Relaxed structures from a DFT study of C in place of N at the 180° domain wall on (21-30) in wurtzite AlN

They can include metastable forms and reference structures, such as a clean host or a free molecule. Learned potentials proposed many of the starting structures, and made any amorphous part.

The defect with the wall at one place (Al162CN161, charge -1), relaxed in r2SCAN+rVV10:
324
Lattice="14.9181 0 0 0 8.2116 0 -0.0002 2.931 27.5021" pbc="T T T"
N 2.643 0.241 0.376
N 7.614 0.241 0.376
N 12.588 0.242 0.375
Al 4.557 0.254 0.383
Al 9.529 0.253 0.382
Al 14.502 0.254 0.382
N 0.156 1.986 0.715
Al 2.071 1.972 0.719
N 5.127 1.986 0.716
Al 7.042 1.972 0.719
N 10.1 1.985 0.715
Al 12.015 1.972 0.718
N 2.638 5.527 1.398
Al 4.558 5.53 1.408
N 7.61 5.527 1.397
Al 9.53 5.53 1.406
N 12.583 5.528 1.396
Al 14.504 5.531 1.406
N 0.169 7.28 1.71
Al 2.055 7.274 1.705
N 5.141 7.28 1.712
Al 7.027 7.273 1.704
N 10.113 7.28 1.71
Al 12 7.274 1.702
N 2.652 2.591 2.389
Al 4.542 2.589 2.387
N 7.624 2.59 2.389
Al 9.514 2.589 2.385
N 12.597 2.591 2.387
Al 14.488 2.59 2.385
N 0.166 4.343 2.727
Al 2.057 4.347 2.725
N 5.138 4.343 2.73
Al 7.029 4.347 2.725
N 10.11 4.342 2.727
Al 12.002 4.347 2.723
N 2.647 7.867 3.4
Al 4.543 7.869 3.41
N 7.619 7.867 3.4
Al 9.515 7.869 3.407
N 12.592 7.867 3.397
Al 14.489 7.87 3.406
N 0.161 1.416 3.738
Al 2.059 1.413 3.746
N 5.133 1.416 3.742
Al 7.031 1.413 3.746
N 10.106 1.415 3.739
Al 12.004 1.413 3.743
N 2.647 4.931 4.419
Al 4.543 4.931 4.427
N 7.619 4.931 4.419
Al 9.516 4.931 4.424
N 12.592 4.931 4.416
Al 14.49 4.932 4.424
N 0.161 6.692 4.749
Al 2.06 6.692 4.759
N 5.133 6.691 4.756
Al 7.032 6.692 4.758
N 10.105 6.691 4.752
Al 12.005 6.692 4.754
N 2.647 2 5.434
Al 4.544 1.999 5.44
N 7.62 2 5.434
Al 9.518 1.999 5.437
N 12.592 2 5.429
Al 14.491 2.001 5.436
N 0.161 3.759 5.769
Al 2.059 3.759 5.779
N 5.134 3.759 5.775
Al 7.031 3.759 5.778
N 10.106 3.758 5.77
Al 12.005 3.759 5.774
N 2.648 7.278 6.447
N 7.62 7.278 6.447
N 12.592 7.279 6.44
Al 14.491 7.28 6.447
Al 4.545 7.277 6.457
Al 9.517 7.277 6.451
N 0.161 0.827 6.781
Al 2.059 0.826 6.795
N 5.134 0.826 6.789
Al 7.031 0.826 6.793
N 10.106 0.825 6.784
Al 12.005 0.826 6.789
N 2.648 4.344 7.466
Al 4.544 4.344 7.475
N 7.621 4.344 7.465
Al 9.519 4.344 7.469
N 12.593 4.345 7.46
Al 14.492 4.346 7.47
N 0.162 6.106 7.786
Al 2.059 6.105 7.811
N 5.135 6.104 7.804
Al 7.032 6.104 7.809
N 10.105 6.104 7.796
Al 12.004 6.104 7.8
N 2.648 1.413 8.48
Al 4.544 1.411 8.49
N 7.622 1.412 8.479
Al 9.52 1.412 8.483
N 12.593 1.413 8.473
Al 14.493 1.415 8.483
N 0.16 3.173 8.815
Al 2.057 3.173 8.832
N 5.135 3.171 8.821
Al 7.032 3.171 8.826
N 10.109 3.17 8.814
Al 12.009 3.172 8.823
N 2.653 6.69 9.494
Al 4.547 6.688 9.508
N 7.623 6.691 9.494
Al 9.52 6.69 9.498
N 12.589 6.691 9.48
Al 14.49 6.691 9.486
N 0.162 8.447 9.817
Al 2.059 8.448 9.843
N 5.138 8.449 9.835
Al 7.034 8.45 9.84
N 10.106 8.449 9.829
Al 12.005 8.447 9.832
N 2.652 3.758 10.517
Al 4.548 3.758 10.525
N 7.626 3.756 10.51
Al 9.522 3.756 10.514
N 12.592 3.759 10.508
Al 14.497 3.764 10.528
N 0.161 5.529 10.815
N 10.103 5.515 10.842
Al 12.003 5.52 10.846
Al 2.054 5.52 10.867
N 5.15 5.515 10.851
Al 7.044 5.516 10.858
N 2.656 9.034 11.527
Al 4.549 9.035 11.538
N 7.627 9.034 11.526
Al 9.522 9.035 11.53
N 12.587 9.033 11.514
Al 14.49 9.032 11.52
N 0.161 2.559 11.843
Al 2.054 2.583 11.882
N 5.151 2.582 11.866
Al 7.045 2.583 11.873
N 10.103 2.582 11.859
Al 12.004 2.578 11.865
N 2.683 6.109 12.538
N 7.639 6.101 12.548
N 12.562 6.121 12.518
Al 14.486 6.099 12.546
Al 4.559 6.102 12.553
Al 9.546 6.098 12.555
N 0.159 7.882 12.865
Al 2.053 7.852 12.883
N 5.152 7.865 12.886
Al 7.044 7.861 12.884
N 10.103 7.87 12.885
Al 12.003 7.865 12.877
N 2.681 3.15 13.562
N 12.563 3.128 13.555
Al 4.557 3.167 13.564
N 7.639 3.166 13.564
Al 9.545 3.174 13.564
Al 14.485 3.156 13.561
C 0.129 4.922 13.908
Al 2.034 4.922 13.899
N 5.156 4.926 13.906
Al 7.048 4.924 13.9
N 10.137 4.927 13.906
Al 12.077 4.921 13.899
N 2.655 8.443 14.581
Al 4.545 8.444 14.584
Al 9.521 8.447 14.585
N 12.591 8.437 14.578
Al 14.491 8.418 14.582
N 7.633 8.451 14.578
N 0.161 1.951 14.925
Al 2.047 1.992 14.912
N 5.152 1.989 14.921
Al 7.039 1.993 14.921
N 10.109 1.989 14.926
Al 12.002 1.981 14.92
N 2.684 5.518 15.614
Al 4.55 5.521 15.604
N 7.646 5.513 15.597
Al 9.539 5.517 15.6
N 12.566 5.519 15.633
Al 14.475 5.514 15.61
N 0.138 7.275 15.947
Al 2.054 7.252 15.899
N 5.143 7.267 15.909
Al 7.058 7.262 15.901
N 10.089 7.273 15.92
Al 12.014 7.263 15.909
N 2.641 2.601 16.591
Al 4.555 2.615 16.582
N 7.619 2.595 16.596
Al 9.533 2.608 16.593
N 12.58 2.592 16.597
Al 14.503 2.613 16.577
Al 2.053 4.335 16.917
N 5.146 4.338 16.933
Al 7.056 4.33 16.924
N 10.094 4.337 16.948
Al 12.012 4.325 16.935
N 0.142 4.335 16.977
Al 0.256 7.884 17.697
N 2.173 7.867 17.691
Al 5.23 7.877 17.68
N 7.147 7.864 17.688
Al 10.199 7.877 17.692
N 12.11 7.868 17.696
Al 2.74 9.599 18.018
N 4.659 9.609 18.023
Al 7.715 9.595 18.025
N 9.628 9.608 18.034
Al 12.692 9.597 18.026
N 14.6 9.615 18.037
Al 0.257 4.943 18.726
N 2.178 4.942 18.713
Al 5.229 4.941 18.706
N 7.151 4.939 18.71
Al 10.197 4.941 18.717
N 12.114 4.938 18.721
Al 2.76 6.686 19.005
N 4.649 6.692 19.021
Al 7.731 6.685 19.011
N 9.616 6.692 19.029
Al 12.704 6.685 19.011
N 14.59 6.695 19.037
Al 0.271 10.218 19.694
N 2.163 10.216 19.703
Al 5.242 10.212 19.688
N 7.133 10.214 19.703
Al 10.217 10.213 19.695
N 12.106 10.215 19.707
Al 2.757 3.762 20.027
N 4.65 3.755 20.04
Al 7.728 3.758 20.03
N 9.618 3.753 20.047
Al 12.702 3.76 20.035
N 14.592 3.756 20.058
Al 0.271 7.284 20.718
N 2.169 7.28 20.716
Al 5.241 7.281 20.71
N 7.138 7.279 20.715
Al 10.216 7.282 20.716
N 12.111 7.28 20.719
Al 2.754 9.039 21.049
N 4.653 9.04 21.055
Al 7.726 9.037 21.051
N 9.624 9.039 21.059
Al 12.702 9.038 21.052
N 14.599 9.042 21.061
Al 0.271 4.345 21.737
N 2.168 4.344 21.734
Al 5.241 4.343 21.728
N 7.138 4.344 21.732
Al 10.214 4.343 21.733
N 12.11 4.344 21.737
Al 2.754 6.105 22.062
N 4.653 6.104 22.067
Al 7.725 6.104 22.062
N 9.624 6.103 22.07
Al 12.7 6.105 22.064
N 14.599 6.105 22.074
Al 0.268 9.625 22.748
Al 5.239 9.623 22.745
N 7.138 9.624 22.75
Al 10.213 9.624 22.747
N 2.167 9.625 22.75
N 12.112 9.625 22.752
Al 2.756 3.173 23.079
N 4.653 3.173 23.086
Al 7.728 3.173 23.079
N 9.624 3.172 23.089
Al 12.702 3.173 23.081
N 14.598 3.173 23.092
Al 0.269 6.691 23.76
N 2.167 6.688 23.763
Al 5.241 6.69 23.756
N 7.139 6.688 23.762
Al 10.214 6.69 23.758
N 12.112 6.688 23.764
Al 2.757 8.447 24.095
N 4.653 8.448 24.103
Al 7.729 8.446 24.095
N 9.625 8.448 24.104
Al 12.702 8.446 24.096
N 14.599 8.449 24.106
Al 0.271 3.757 24.783
N 2.163 3.761 24.777
Al 5.243 3.757 24.78
N 7.134 3.761 24.776
Al 10.215 3.756 24.781
N 12.106 3.762 24.778
Al 2.758 5.515 25.117
N 4.649 5.513 25.114
Al 7.73 5.515 25.117
N 9.62 5.513 25.115
Al 12.703 5.515 25.118
N 14.594 5.514 25.117
Al 0.273 9.042 25.801
N 2.16 9.035 25.793
Al 5.245 9.042 25.799
N 7.131 9.035 25.792
Al 10.217 9.042 25.8
N 12.104 9.035 25.793
Al 2.742 10.785 26.098
N 4.663 10.788 26.107
Al 7.714 10.784 26.097
N 9.634 10.787 26.107
Al 12.688 10.785 26.098
N 14.608 10.788 26.109
Al 0.258 6.132 26.786
N 2.173 6.119 26.789
Al 5.229 6.132 26.785
N 7.144 6.118 26.788
Al 10.202 6.132 26.785
N 12.117 6.119 26.788
Al 7.715 7.85 27.122
Al 2.744 7.851 27.122
N 4.658 7.863 27.129
N 9.63 7.862 27.128
Al 12.689 7.85 27.122
N 14.603 7.862 27.129
